Relaxed structures: P-3m1 Sb2Te(0001) on Fm-3m TiN(100)

5 cells of Sb2Te(0001) on 9 of TiN(100), with [11-20] along [001]; the film is strained by +1.9% and −1.9% in the plane and +0.3% along its normal. The learned potential PET-MAD placed the film on the substrate, for up to three pairs of terminations. DFT then relaxed up to 6 Å on each side of the interface, with the rest of the substrate held and the rest of the film rigid, and the same atoms of each slab alone.

The interface (54 N, 30 Sb, 15 Te and 54 Ti atoms), relaxed in r2SCAN+rVV10:
153
Lattice="2.9929 2.9929 0 -14.9645 11.9716 0 0 0 43.2" pbc="T T F"
N 0.001 0 7.264
N -2.991 2.993 7.264
N 0.001 2.993 7.264
N -5.984 5.985 7.264
N -2.991 5.985 7.264
N -8.977 8.978 7.264
N -5.984 8.978 7.264
N -11.97 11.971 7.264
N -8.977 11.971 7.264
Ti -1.496 1.494 7.447
Ti 1.497 1.494 7.447
Ti -4.489 4.487 7.447
Ti -1.496 4.487 7.447
Ti -7.482 7.48 7.447
Ti -4.489 7.48 7.447
Ti -10.475 10.473 7.447
Ti -7.482 10.473 7.447
Ti -10.475 13.466 7.447
N -1.497 1.495 9.428
N 1.496 1.495 9.428
Ti -2.995 2.991 9.448
Ti -0.002 2.991 9.448
Ti 2.991 2.991 9.448
N -4.49 4.488 9.428
N -1.497 4.488 9.428
Ti -5.988 5.984 9.448
Ti -2.995 5.984 9.448
N -7.482 7.481 9.428
N -4.49 7.481 9.428
Ti -8.981 8.977 9.448
Ti -5.988 8.977 9.448
N -10.475 10.473 9.428
N -7.482 10.473 9.428
Ti -11.974 11.97 9.448
Ti -8.981 11.97 9.448
N -10.475 13.466 9.428
Ti -1.499 1.496 11.528
Ti 1.494 1.496 11.528
Ti -4.492 4.489 11.528
Ti -1.499 4.489 11.528
Ti -7.485 7.482 11.528
Ti -4.492 7.482 11.528
Ti -10.478 10.475 11.528
Ti -7.485 10.475 11.528
Ti -10.478 13.468 11.528
N -2.993 2.992 11.557
N 0 2.992 11.557
N 2.992 2.992 11.557
N -5.986 5.984 11.557
N -2.993 5.984 11.557
N -8.979 8.977 11.557
N -5.986 8.977 11.557
N -11.972 11.97 11.557
N -8.979 11.97 11.557
N -1.498 1.496 13.624
N 1.494 1.496 13.624
N -4.491 4.488 13.642
N -1.498 4.489 13.639
N -7.484 7.481 13.619
N -4.49 7.481 13.633
N -10.476 10.474 13.638
N -7.484 10.475 13.63
N -10.477 13.468 13.636
Ti -2.991 2.989 13.683
Ti -0.002 2.992 13.674
Ti 2.99 2.993 13.673
Ti -5.989 5.987 13.68
Ti -2.994 5.985 13.688
Ti -8.979 8.977 13.675
Ti -5.987 8.977 13.671
Ti -11.975 11.973 13.681
Ti -8.979 11.97 13.682
Ti -1.507 1.504 15.733
Ti -7.48 7.478 15.723
Ti -4.478 7.468 15.75
Ti -7.497 10.488 15.744
Ti -13.455 13.453 15.732
N -2.998 2.995 15.798
N -0.002 2.992 15.776
Ti -4.481 4.479 15.777
Ti -1.516 4.506 15.767
N -5.981 5.978 15.793
N -2.994 5.985 15.808
N -8.986 8.983 15.782
N -5.987 8.978 15.773
Ti -10.494 10.492 15.768
N -11.97 11.968 15.801
N -8.981 11.971 15.796
Ti -10.459 13.449 15.763
N -11.969 14.96 15.778
N -1.475 1.472 17.847
N 1.477 1.513 17.847
Ti -2.972 2.97 17.838
Ti 0.008 2.983 17.756
Ti 2.99 2.993 17.754
Ti -6.003 6 17.786
N -7.491 7.489 17.814
Ti -8.971 8.969 17.765
Ti -5.989 8.979 17.757
Ti -11.99 11.987 17.847
N -4.491 4.488 17.911
N -1.488 4.478 17.899
Ti -3.005 5.995 17.86
N -4.505 7.496 17.888
N -10.47 10.467 17.897
N -7.47 10.461 17.885
Ti -8.972 11.962 17.85
N -10.48 13.47 17.898
Sb -2.28 2.271 20.764
Sb -12.699 12.692 20.794
Sb -3.292 6.278 20.926
Sb -7.387 7.377 20.881
Sb -8.715 11.7 20.853
Sb 0.29 2.693 22.039
Sb -9.235 9.226 22.271
Sb -10.422 13.408 22.432
Sb -3.919 3.913 22.469
Sb -5.05 8.034 22.471
Sb -0.192 0.188 24.693
Sb -1.367 4.355 24.681
Sb -5.577 5.571 24.715
Sb -6.773 9.761 24.701
Sb -10.947 10.942 24.689
Sb -1.961 1.956 26.218
Sb -3.158 6.147 26.218
Sb -7.348 7.344 26.218
Sb -8.546 11.534 26.218
Sb -12.736 12.731 26.218
Te 0.403 2.584 28.784
Te -3.787 3.782 28.784
Te -4.984 7.972 28.784
Te -9.174 9.169 28.784
Te -10.371 13.359 28.784
Sb -0.189 0.184 30.475
Sb -1.386 4.375 30.475
Sb -5.576 5.572 30.475
Sb -6.773 9.762 30.475
Sb -10.963 10.959 30.475
Te -1.943 1.94 32.392
Te -3.14 6.13 32.392
Te -7.33 7.327 32.392
Te -8.527 11.517 32.392
Te -12.717 12.715 32.392
Sb 0.492 2.508 34.356
Sb -3.698 3.705 34.356
Sb -4.895 7.895 34.356
Sb -9.085 9.092 34.356
Sb -10.283 13.282 34.356
Te -0.097 0.095 36.032
Te -1.294 4.285 36.032
Te -5.484 5.482 36.032
Te -6.681 9.672 36.032
Te -10.871 10.869 36.032

The strained slab of P-3m1 Sb2Te(0001) alone (30 Sb and 15 Te atoms), relaxed in r2SCAN+rVV10:
45
Lattice="2.9929 2.9929 0 -14.9645 11.9716 0 0 0 28.8" pbc="T T F"
Sb -2.082 2.075 6.755
Sb -3.279 6.265 6.755
Sb -7.469 7.462 6.755
Sb -8.666 11.652 6.755
Sb -12.856 12.849 6.755
Sb 0.325 2.659 8.279
Sb -3.865 3.857 8.279
Sb -5.063 8.047 8.279
Sb -9.253 9.244 8.279
Sb -10.45 13.434 8.279
Sb -0.205 0.2 10.642
Sb -1.402 4.39 10.642
Sb -5.592 5.587 10.642
Sb -6.789 9.777 10.642
Sb -10.979 10.975 10.642
Sb -1.984 1.979 12.158
Sb -3.181 6.169 12.158
Sb -7.371 7.366 12.158
Sb -8.569 11.556 12.158
Sb -12.759 12.754 12.158
Te 0.38 2.607 14.724
Te -3.81 3.804 14.724
Te -5.007 7.994 14.724
Te -9.197 9.191 14.724
Te -10.394 13.381 14.724
Sb -0.212 0.207 16.415
Sb -1.409 4.397 16.415
Sb -5.599 5.594 16.415
Sb -6.796 9.784 16.415
Sb -10.986 10.982 16.415
Te -1.966 1.963 18.332
Te -3.163 6.153 18.332
Te -7.353 7.35 18.332
Te -8.55 11.54 18.332
Te -12.74 12.737 18.332
Sb 0.469 2.53 20.296
Sb -3.721 3.727 20.296
Sb -4.918 7.918 20.296
Sb -9.108 9.115 20.296
Sb -10.306 13.305 20.296
Te -0.119 0.117 21.972
Te -1.317 4.308 21.972
Te -5.507 5.505 21.972
Te -6.704 9.695 21.972
Te -10.894 10.892 21.972

The interface (54 N, 30 Sb, 15 Te and 54 Ti atoms), relaxed in r2SCAN+rVV10:
153
Lattice="2.9929 2.9929 0 -14.9645 11.9716 0 0 0 43.2" pbc="T T F"
N 0.001 0 7.215
N -2.991 2.993 7.215
N 0.001 2.993 7.215
N -5.984 5.985 7.215
N -2.991 5.985 7.215
N -8.977 8.978 7.215
N -5.984 8.978 7.215
N -11.97 11.971 7.215
N -8.977 11.971 7.215
Ti -1.496 1.494 7.398
Ti 1.497 1.494 7.398
Ti -4.489 4.487 7.398
Ti -1.496 4.487 7.398
Ti -7.482 7.48 7.398
Ti -4.489 7.48 7.398
Ti -10.475 10.473 7.398
Ti -7.482 10.473 7.398
Ti -10.475 13.466 7.398
N -1.497 1.495 9.379
N 1.496 1.495 9.379
Ti -2.995 2.991 9.399
Ti -0.002 2.991 9.399
Ti 2.991 2.991 9.399
N -4.49 4.488 9.379
N -1.497 4.488 9.379
Ti -5.988 5.984 9.399
Ti -2.995 5.984 9.399
N -7.482 7.481 9.379
N -4.49 7.481 9.379
Ti -8.981 8.977 9.399
Ti -5.988 8.977 9.399
N -10.475 10.473 9.379
N -7.482 10.473 9.379
Ti -11.974 11.97 9.399
Ti -8.981 11.97 9.399
N -10.475 13.466 9.379
Ti -1.499 1.496 11.479
Ti 1.494 1.496 11.479
N -2.993 2.992 11.509
N 0 2.992 11.509
N 2.992 2.992 11.509
Ti -4.492 4.489 11.479
Ti -1.499 4.489 11.479
N -5.986 5.984 11.509
N -2.993 5.984 11.509
Ti -7.485 7.482 11.479
Ti -4.492 7.482 11.479
N -8.979 8.977 11.509
N -5.986 8.977 11.509
Ti -10.478 10.475 11.479
Ti -7.485 10.475 11.479
N -11.972 11.97 11.509
N -8.979 11.97 11.509
Ti -10.478 13.468 11.479
N -1.498 1.496 13.582
N 1.495 1.496 13.571
Ti -2.994 2.992 13.637
Ti 0 2.991 13.629
Ti 2.992 2.992 13.623
N -4.491 4.489 13.588
N -1.498 4.489 13.591
Ti -5.988 5.986 13.625
Ti -2.997 5.987 13.634
N -7.484 7.482 13.575
N -4.491 7.481 13.576
Ti -8.978 8.976 13.634
Ti -5.987 8.977 13.625
N -10.477 10.474 13.59
N -7.484 10.474 13.588
Ti -11.975 11.972 13.629
Ti -8.98 11.971 13.636
N -10.476 13.467 13.582
Ti -1.51 1.507 15.698
N -0.006 2.997 15.739
N 2.992 2.992 15.727
Ti -4.476 4.473 15.715
Ti -1.511 4.501 15.721
N -5.984 5.982 15.731
Ti -7.49 7.488 15.684
Ti -4.481 7.471 15.685
N -5.99 8.98 15.729
Ti -10.468 10.465 15.72
Ti -7.501 10.491 15.712
N -11.968 11.965 15.741
Ti -13.467 13.465 15.677
Ti -10.464 13.454 15.697
N -2.995 2.992 15.755
N -2.992 5.982 15.756
N -8.982 8.979 15.753
N -8.98 11.97 15.755
Ti 0.01 2.981 17.727
Ti 2.993 2.991 17.713
Ti -5.99 5.987 17.712
Ti -5.984 8.975 17.711
Ti -11.982 11.98 17.73
N -1.483 1.481 17.832
N 1.496 1.496 17.768
Ti -2.988 2.985 17.799
N -4.496 4.492 17.845
N -1.494 4.484 17.849
Ti -3.009 5.998 17.797
N -7.467 7.465 17.796
N -4.509 7.5 17.787
Ti -8.966 8.963 17.777
N -10.477 10.473 17.848
N -7.477 10.466 17.844
Ti -8.985 11.975 17.805
N -10.491 13.481 17.828
Te -3.759 6.729 20.737
Te -2.731 2.704 20.831
Te -8.217 8.19 20.807
Te -9.299 12.267 20.807
Te 1.462 1.497 20.87
Sb -0.335 3.289 22.546
Sb -4.486 4.458 22.494
Sb -5.776 8.734 22.531
Sb -9.923 9.891 22.492
Sb -11.145 14.104 22.615
Te -0.908 0.878 24.422
Te -6.311 6.283 24.367
Te -7.468 10.431 24.397
Te -2.087 5.052 24.463
Te -11.693 11.66 24.473
Sb -2.653 2.622 26.422
Sb -3.85 6.812 26.422
Sb -8.04 8.009 26.422
Sb -9.237 12.199 26.422
Sb -13.427 13.396 26.422
Te -0.254 3.215 28.114
Te -4.444 4.412 28.114
Te -5.641 8.602 28.114
Te -9.831 9.799 28.114
Te -11.028 13.989 28.114
Sb -0.881 0.849 30.682
Sb -2.078 5.039 30.682
Sb -6.268 6.236 30.682
Sb -7.465 10.426 30.682
Sb -11.656 11.623 30.682
Sb -2.659 2.628 32.19
Sb -3.856 6.818 32.19
Sb -8.046 8.015 32.19
Sb -9.243 12.205 32.19
Sb -13.434 13.402 32.19
Sb -0.228 3.195 34.502
Sb -4.418 4.392 34.502
Sb -5.615 8.582 34.502
Sb -9.805 9.779 34.502
Sb -11.002 13.969 34.502
Sb -0.809 0.78 36.016
Sb -2.006 4.97 36.016
Sb -6.196 6.167 36.016
Sb -7.393 10.357 36.016
Sb -11.583 11.554 36.016

The strained slab of P-3m1 Sb2Te(0001) alone (30 Sb and 15 Te atoms), relaxed in r2SCAN+rVV10:
45
Lattice="2.9929 2.9929 0 -14.9645 11.9716 0 0 0 28.8" pbc="T T F"
Te 1.456 1.507 6.793
Te -2.734 2.705 6.793
Te -3.931 6.895 6.793
Te -8.121 8.092 6.793
Te -9.318 12.282 6.793
Sb -0.317 3.279 8.466
Sb -4.507 4.476 8.466
Sb -5.704 8.666 8.466
Sb -9.894 9.863 8.466
Sb -11.091 14.053 8.466
Te -0.89 0.86 10.427
Te -2.087 5.05 10.428
Te -6.277 6.247 10.427
Te -7.474 10.437 10.427
Te -11.664 11.634 10.427
Sb -2.638 2.608 12.381
Sb -3.835 6.798 12.381
Sb -8.025 7.996 12.381
Sb -9.222 12.186 12.381
Sb -13.412 13.383 12.381
Te -0.239 3.201 14.072
Te -4.429 4.399 14.072
Te -5.626 8.589 14.072
Te -9.816 9.786 14.072
Te -11.013 13.976 14.072
Sb -0.866 0.835 16.64
Sb -2.063 5.025 16.64
Sb -6.254 6.223 16.64
Sb -7.451 10.413 16.64
Sb -11.641 11.61 16.64
Sb -2.644 2.614 18.148
Sb -3.841 6.804 18.148
Sb -8.031 8.001 18.148
Sb -9.229 12.191 18.148
Sb -13.419 13.389 18.148
Sb -0.213 3.181 20.46
Sb -4.403 4.379 20.46
Sb -5.6 8.569 20.46
Sb -9.79 9.766 20.46
Sb -10.988 13.956 20.46
Sb -0.794 0.766 21.975
Sb -1.991 4.956 21.975
Sb -6.181 6.153 21.975
Sb -7.379 10.344 21.975
Sb -11.569 11.541 21.975
